Relaxed structures from a DFT study of an O vacancy near the interface of amorphous HfO2 on amorphous InGaZn4O7

They can include metastable forms and reference structures, such as a clean host or a free molecule. Learned potentials proposed many of the starting structures, and made any amorphous part.

A reaction's end (Ga11H2Hf40In11O156Zn44, charge +2), relaxed in HSE06:
264
Lattice="11 0 0 0 11 0 0 0 26.5684" pbc="T T T"
O 4.409 8.627 0.135
O 10.955 7.128 0.53
O 2.98 6.47 0.629
In 1.478 2.534 0.871
O 6.779 8.987 0.929
O 9.717 9.509 0.878
Zn 7.352 7.123 1.123
Zn 0.149 10.813 1.063
O 6.174 5.573 1.292
O 1.902 10.005 1.327
Zn 5.912 1.823 1.438
Zn 2.881 8.383 1.439
O 5.18 0.004 1.523
O 1.29 4.495 1.466
In 7.99 10.523 1.59
O 10.866 1.594 2.024
Zn 4.428 6.019 1.981
Zn 3.325 0.082 2.151
Zn 10.175 7.912 2.19
O 7.816 1.449 2.285
O 2.627 1.875 2.48
Zn 5.542 9.154 2.532
O 5.372 3.277 2.557
O 8.891 4.131 2.683
Zn 6.912 4.388 2.696
Ga 9.301 2.373 2.773
O 8.434 7.248 2.786
O 4.224 7.816 2.861
Zn 1.469 5.183 3.222
O 3.451 5.434 3.613
O 7.053 9.965 3.58
Zn 0.984 1.858 3.734
In 3.736 3.227 3.742
O 0.109 6.515 3.652
O 10.27 9.178 3.915
O 3.98 10.571 3.996
In 9.04 5.704 4.13
Zn 5.774 0.236 4.395
O 1.728 3.542 4.433
Zn 8.221 8.678 4.438
O 9.959 1.883 4.503
O 7.085 4.883 4.617
Ga 3.62 7.06 4.596
O 2.185 8.355 4.58
Zn 10.142 10.947 4.73
Ga 0.4 7.951 4.778
O 5.019 2.084 5.028
O 1.281 0.311 5.096
Ga 2.737 10.033 5.172
Zn 6.37 3.372 5.498
O 8.28 7.188 5.672
O 5.054 7.4 5.687
Zn 1.046 4.678 5.923
O 10.046 4.957 5.861
Zn 9.567 3.061 6.105
Zn 6.519 6.15 6.077
O 8.898 10.418 6.113
O 2.376 6.081 6.28
O 6.007 10.862 6.383
O 0.078 7.925 6.577
Ga 1.192 1.34 6.659
O 7.768 2.423 6.744
Zn 5.364 8.992 6.743
Zn 4.67 1.325 6.77
Ga 7.684 0.512 6.942
O 0.463 2.981 6.929
O 5.365 4.515 6.898
O 3.297 9.507 6.882
In 9.464 6.554 7.323
O 2.857 1.128 7.416
Zn 10.177 9.555 7.355
Zn 3.705 5.288 7.492
Zn 1.979 7.637 7.559
O 0.14 0.263 7.72
O 7.643 5.511 7.997
O 6.346 8.336 8.349
In 6.588 3.651 8.423
O 5.239 2.024 8.514
Ga 2.66 10.446 8.471
Zn 0.638 3.878 8.725
O 10.678 5.568 8.746
O 9.391 8.379 8.745
O 7.699 0.255 8.751
O 2.607 4.131 8.913
O 3.493 6.873 8.858
O 1.483 9.056 8.862
Zn 3.318 2.337 9.217
Ga 0.252 0.901 9.449
Zn 4.629 8.341 9.43
Zn 5.743 0.511 9.59
In 6.74 6.442 9.602
O 4.193 10.235 9.601
O 2.05 0.751 9.842
O 10.687 2.57 9.81
In 7.702 9.332 9.784
O 5.352 4.889 10.048
In 10.925 8.914 10.269
Zn 8.239 1.339 10.436
O 7.36 3.11 10.411
In 3.304 5.492 10.45
O 10.13 10.849 10.394
Ga 10.262 5.908 10.473
O 6.052 7.969 10.836
O 8.415 6.105 10.895
O 4.055 2.067 11.068
O 0.484 7.121 11.108
O 6.889 10.96 11.085
Zn 5.556 3.326 11.351
O 8.909 8.856 11.483
In 3.334 10.954 11.527
Zn 8.416 4.249 11.632
O 10.409 4.54 11.725
Zn 10.739 2.606 11.758
O 1.608 9.796 11.967
O 2.285 4.597 12.085
O 3.692 6.885 12.081
Zn 2.04 7.938 12.171
Zn 9.419 10.6 12.23
O 9.063 1.579 12.3
Zn 2.712 2.667 12.378
Zn 8.287 7.382 12.541
Ga 5.162 7.921 12.509
O 4.697 9.695 12.612
Zn 6.363 10.748 12.927
O 0.998 1.825 12.969
Zn 0.562 5.421 13.065
O 5.134 3.975 13.176
O 6.512 7.036 13.424
O 3.696 0.88 13.483
O 8.182 4.092 13.574
Zn 3.481 5.081 13.621
Zn 1.047 10.829 13.683
O 6.527 1.582 13.786
O 1.373 7.101 13.793
Ga 8.249 2.254 13.864
Zn 6.483 5.094 13.893
O 9.492 6.66 13.927
O 10.184 9.947 13.881
Zn 10.727 8.1 14.329
O 7.133 9.574 14.303
O 2.932 3.17 14.398
Hf 4.774 2.168 14.648
Zn 4.053 10.201 14.621
O 10.908 4.283 14.676
O 4.465 8.168 14.804
O 2.146 9.686 14.941
Hf 1.098 2.67 14.95
O 9.277 1.504 15.195
Hf 9.235 5.243 15.353
Hf 2.531 7.662 15.436
Hf 8.718 10.313 15.356
O 3.108 5.72 15.451
Hf 6.463 7.839 15.533
O 0.955 0.842 15.586
O 7.203 5.857 15.595
O 4.76 0.676 16.049
O 5.072 3.727 16.042
O 8.425 8.349 16.135
O 8.165 3.715 16.217
O 0.6 7.865 16.195
O 7.507 0.445 16.547
O 10.231 9.98 16.611
O 1.782 3.275 16.79
Hf 1.278 10.284 16.854
O 5.789 9.108 16.995
Hf 3.333 4.565 17.117
O 5.446 6.58 17.139
Hf 8.699 2.029 17.241
Hf 6.506 4.61 17.239
O 9.613 6.038 17.24
O 2.871 8.755 17.236
Hf 10.045 8.056 17.46
Hf 5.853 0.043 17.67
O 1.956 0.676 18.07
O 10.252 3.517 18.075
Hf 4.393 7.941 18.192
O 10.187 1.038 18.261
O 7.236 2.886 18.345
O 2.96 6.197 18.258
Hf 0.922 2.282 18.496
O 4.861 4.236 18.48
O 0.26 9.416 18.682
O 8.691 8.707 18.9
O 7.563 0.353 18.991
O 7.516 5.635 18.956
O 4.881 9.748 19.1
O 5.065 1.438 19.188
O 2.338 3.791 19.16
Hf 9.636 5.074 19.198
O 0.363 6.88 19.35
Hf 9.426 10.632 19.566
H 7.125 5.127 19.685
H 5.744 7.413 19.885
Hf 1.909 5.672 20.04
Hf 4.191 3.207 20.084
Hf 7.245 1.996 20.349
O 8.682 3.678 20.408
Hf 7.787 7.854 20.443
Hf 1.098 8.77 20.361
O 0.684 1.995 20.513
O 2.938 7.596 20.454
O 2.429 10.298 20.56
Hf 4.374 10.975 20.568
O 0.005 4.669 20.689
O 9.043 1.161 20.836
O 9.047 6.472 20.897
O 5.928 3.48 21.043
O 10.946 10.368 21.064
O 3.361 1.659 21.215
O 3.545 4.935 21.17
O 8.493 9.549 21.291
O 6.188 0.525 21.412
Hf 10.089 2.755 21.558
Hf 4.666 7.509 21.733
Hf 1.613 0.697 21.866
O 4.668 9.529 21.999
O 10.986 8.042 22.071
O 6.68 8.129 22.141
O 1.441 6.023 22.261
Hf 10.252 5.928 22.468
O 5.771 5.964 22.513
O 7.785 2.552 22.644
Hf 6.544 10.163 22.841
O 10.857 1.175 22.938
Hf 9.933 9.941 22.879
O 1.722 3.293 22.976
Hf 6.547 4.133 22.951
O 1.672 9.759 23.049
Hf 2.945 4.71 23.125
O 10.294 3.992 23.165
O 3.569 7.316 23.345
O 8.278 5.567 23.377
Hf 1.517 7.747 23.509
O 4.633 3.538 23.614
O 8.3 10.955 23.551
O 2.346 1.032 23.823
O 8.828 8.354 23.802
Hf 7.137 7.137 24.107
O 5.747 0.609 24.209
O 10.927 6.747 24.444
Hf 0.566 2.474 24.509
O 6.04 8.911 24.529
Hf 7.76 1.568 24.672
O 2.433 5.743 24.819
O 10.825 9.678 24.757
Hf 4.064 1.941 24.861
O 7.229 3.652 24.935
Zn 9.172 4.182 24.88
O 9.558 2.134 25.076
Hf 1.882 10.459 25.073
O 5.605 6.123 25.17
O 2.181 8.428 25.299
Hf 3.927 7.18 25.479
O 2.432 2.95 25.621
O 0.012 4.133 25.707
Hf 9.845 8.138 25.664
O 3.709 0.081 25.759
O 8.185 7.027 25.9
O 0.823 0.929 26.055
Hf 5.574 10.205 26.114
Zn 5.949 4.439 26.249
O 7.313 0.392 26.297
O 5.2 2.611 26.329
Hf 1.11 5.656 26.41

A reaction's end (Ga11H2Hf40In11O156Zn44, charge +2), relaxed in HSE06:
264
Lattice="11 0 0 0 11 0 0 0 26.5684" pbc="T T T"
O 4.382 8.648 0.152
O 10.954 7.096 0.527
O 2.967 6.487 0.636
O 9.728 9.48 0.85
In 1.464 2.502 0.874
O 6.792 8.955 0.892
Zn 7.354 7.085 1.116
Zn 0.17 10.777 1.068
O 6.184 5.535 1.317
Zn 5.925 1.793 1.43
O 1.307 4.473 1.467
Zn 2.864 8.371 1.463
O 1.882 9.979 1.473
O 5.176 10.982 1.5
In 8.002 10.493 1.566
O 10.873 1.568 2.024
Zn 4.432 6.018 1.962
Zn 3.337 0.07 2.18
Zn 10.193 7.895 2.181
O 7.833 1.417 2.273
O 2.632 1.865 2.486
Zn 5.551 9.144 2.492
O 5.393 3.234 2.564
O 8.904 4.108 2.688
Zn 6.923 4.357 2.706
Ga 9.31 2.349 2.771
O 8.449 7.23 2.777
O 4.246 7.806 2.865
Zn 1.488 5.173 3.218
O 3.468 5.426 3.612
O 7.063 9.945 3.56
Zn 0.996 1.845 3.736
In 3.748 3.215 3.736
O 0.126 6.509 3.653
O 10.271 9.168 3.914
O 4.006 10.568 4.017
In 9.06 5.687 4.124
Zn 5.802 0.219 4.399
O 1.741 3.534 4.437
Zn 8.225 8.643 4.396
O 9.971 1.873 4.503
O 7.105 4.873 4.621
Ga 3.645 7.059 4.585
O 2.202 8.348 4.594
Zn 10.146 10.935 4.729
Ga 0.413 7.95 4.775
O 5.034 2.078 5.034
O 1.294 0.304 5.106
Ga 2.75 10.028 5.177
Zn 6.377 3.368 5.499
O 8.294 7.184 5.666
O 5.064 7.397 5.699
Zn 1.064 4.675 5.921
O 10.063 4.957 5.864
Zn 9.583 3.058 6.1
Zn 6.537 6.149 6.067
O 8.921 10.44 6.138
O 2.383 6.08 6.29
O 6.031 10.861 6.391
O 0.089 7.932 6.578
Ga 1.208 1.342 6.662
Zn 5.383 8.994 6.742
Zn 4.686 1.319 6.77
O 7.783 2.432 6.753
O 0.473 2.98 6.933
O 5.384 4.526 6.898
O 3.311 9.511 6.894
Ga 7.7 0.524 6.959
In 9.482 6.559 7.318
O 2.873 1.138 7.425
Zn 10.192 9.562 7.362
Zn 3.722 5.296 7.484
Zn 1.996 7.647 7.552
O 0.178 0.257 7.737
O 7.665 5.523 8
In 6.609 3.663 8.416
O 6.363 8.353 8.363
O 5.26 2.036 8.509
Ga 2.666 10.456 8.476
Zn 0.648 3.901 8.72
O 7.711 0.276 8.772
O 10.687 5.589 8.761
O 9.407 8.392 8.762
O 2.618 4.149 8.902
O 3.512 6.891 8.863
O 1.509 9.052 8.878
Zn 3.332 2.356 9.205
Zn 4.64 8.361 9.429
Ga 0.267 0.919 9.457
Zn 5.745 0.534 9.603
In 6.753 6.465 9.591
O 4.203 10.249 9.613
O 10.709 2.591 9.811
In 7.721 9.355 9.796
O 2.064 0.761 9.852
O 5.36 4.921 10.041
In 10.946 8.925 10.273
Zn 8.222 1.368 10.449
O 7.369 3.145 10.414
In 3.312 5.508 10.438
O 10.155 10.854 10.398
Ga 10.261 5.938 10.485
O 6.061 7.982 10.847
O 8.413 6.148 10.91
O 4.066 2.11 11.05
O 0.488 7.142 11.138
O 6.882 10.976 11.103
Zn 5.563 3.365 11.339
O 8.895 8.889 11.512
In 3.34 10.976 11.523
Zn 8.402 4.297 11.647
O 10.399 4.573 11.739
Zn 10.751 2.647 11.752
O 1.62 9.814 11.992
O 2.284 4.615 12.064
O 3.711 6.889 12.125
Zn 2.055 7.959 12.199
Zn 9.447 10.635 12.222
O 9.078 1.612 12.283
Zn 2.717 2.688 12.381
Ga 5.187 7.943 12.504
Zn 8.26 7.415 12.569
O 4.686 9.704 12.65
Zn 6.367 10.759 12.948
O 0.998 1.861 12.973
Zn 0.585 5.444 13.068
O 5.138 4.027 13.161
O 3.675 0.944 13.433
O 6.488 7.104 13.513
O 8.155 4.139 13.585
Zn 3.489 5.163 13.565
O 6.547 1.621 13.742
Zn 1.073 10.857 13.698
Ga 8.261 2.298 13.835
O 1.393 7.125 13.822
O 9.484 6.731 13.943
O 10.188 9.977 13.883
Zn 6.455 5.135 13.989
Zn 10.761 8.133 14.315
O 2.918 3.222 14.439
O 7.051 9.637 14.419
Hf 4.793 2.241 14.581
Zn 4.067 10.264 14.622
O 10.909 4.309 14.658
Hf 1.075 2.678 14.953
O 4.479 8.266 14.964
O 2.187 9.715 14.966
O 9.316 1.583 15.166
Hf 9.245 5.291 15.339
Hf 8.733 10.341 15.343
O 3.128 5.768 15.401
Hf 2.544 7.716 15.495
O 0.948 0.84 15.58
O 7.196 5.94 15.654
Hf 6.401 7.884 15.664
O 4.813 0.707 15.939
O 5.106 3.741 15.986
O 0.611 8 16.191
O 8.355 8.424 16.205
O 8.159 3.799 16.25
O 7.583 0.515 16.533
O 10.194 10.025 16.635
O 1.781 3.254 16.808
Hf 1.257 10.27 16.866
Hf 3.361 4.498 16.955
O 9.797 6.065 17.134
O 5.323 6.523 17.117
Hf 8.763 2.12 17.199
Hf 6.554 4.65 17.346
O 2.839 8.736 17.359
O 5.637 9.19 17.401
Hf 10.017 8.074 17.452
Hf 5.93 0.141 17.551
O 10.246 3.515 18.005
O 1.906 0.674 18.077
O 2.881 6.038 18.206
O 10.115 1.042 18.317
O 7.163 2.728 18.295
Hf 4.232 7.641 18.325
O 4.809 4.131 18.449
Hf 0.875 2.266 18.52
O 7.659 5.692 18.68
O 0.238 9.41 18.675
O 8.723 8.651 18.94
O 7.472 0.217 19.055
O 4.897 1.129 19.063
Hf 9.542 5.089 19.147
O 2.247 3.696 19.276
O 0.379 6.88 19.364
Hf 9.373 10.576 19.567
O 5.612 7.701 19.833
Hf 4.116 3.231 20.084
Hf 1.819 5.591 20.069
Hf 7.264 1.932 20.335
O 8.67 3.577 20.309
O 2.92 7.534 20.341
Hf 1.076 8.697 20.323
H 6.899 5.491 20.381
Hf 7.66 7.732 20.358
O 0.642 1.945 20.539
O 2.46 10.237 20.479
Hf 4.333 0.026 20.643
O 10.947 4.643 20.697
O 9.066 6.431 20.824
O 9.015 1.072 20.876
O 5.859 3.309 21.051
O 3.575 4.94 21.111
H 6.642 5.731 21.051
O 10.914 10.298 21.059
O 3.372 1.601 21.272
O 8.347 9.483 21.31
O 6.155 0.499 21.429
Hf 10.026 2.717 21.571
Hf 4.671 7.437 21.701
Hf 1.544 0.614 21.849
O 4.706 9.469 21.914
O 10.937 8.003 22.066
O 1.447 6.024 22.22
O 6.678 7.94 22.2
Hf 10.228 5.896 22.407
O 7.843 2.538 22.604
O 5.522 5.849 22.734
Hf 9.852 9.854 22.847
Hf 6.573 10.041 22.793
O 10.858 1.169 22.932
Hf 6.54 4.067 22.921
O 1.792 3.392 23.048
O 1.696 9.733 22.989
Hf 3.061 4.779 23.14
O 10.283 3.97 23.163
O 8.194 5.537 23.277
O 3.493 7.357 23.325
Hf 1.465 7.735 23.51
O 8.278 10.92 23.541
O 4.64 3.459 23.609
O 2.314 1.033 23.777
O 8.761 8.325 23.832
Hf 7.087 7.055 24.149
O 5.746 0.553 24.206
O 10.898 6.698 24.436
Hf 0.593 2.484 24.483
O 5.994 8.861 24.511
Hf 7.752 1.522 24.662
O 10.823 9.596 24.674
O 2.45 5.733 24.834
Hf 4.055 1.907 24.855
O 7.212 3.629 24.896
Zn 9.172 4.128 24.878
Hf 1.854 10.452 25.013
O 9.55 2.109 25.054
O 5.572 6.14 25.302
O 2.133 8.433 25.304
Hf 3.901 7.222 25.472
O 2.434 2.89 25.649
O 3.676 0.038 25.721
O 0.017 4.099 25.716
Hf 9.833 8.086 25.652
O 8.206 6.926 25.902
O 0.808 0.878 26.036
Hf 5.564 10.192 26.082
O 7.316 0.367 26.289
O 5.211 2.574 26.316
Zn 5.934 4.409 26.256
Hf 1.114 5.631 26.413
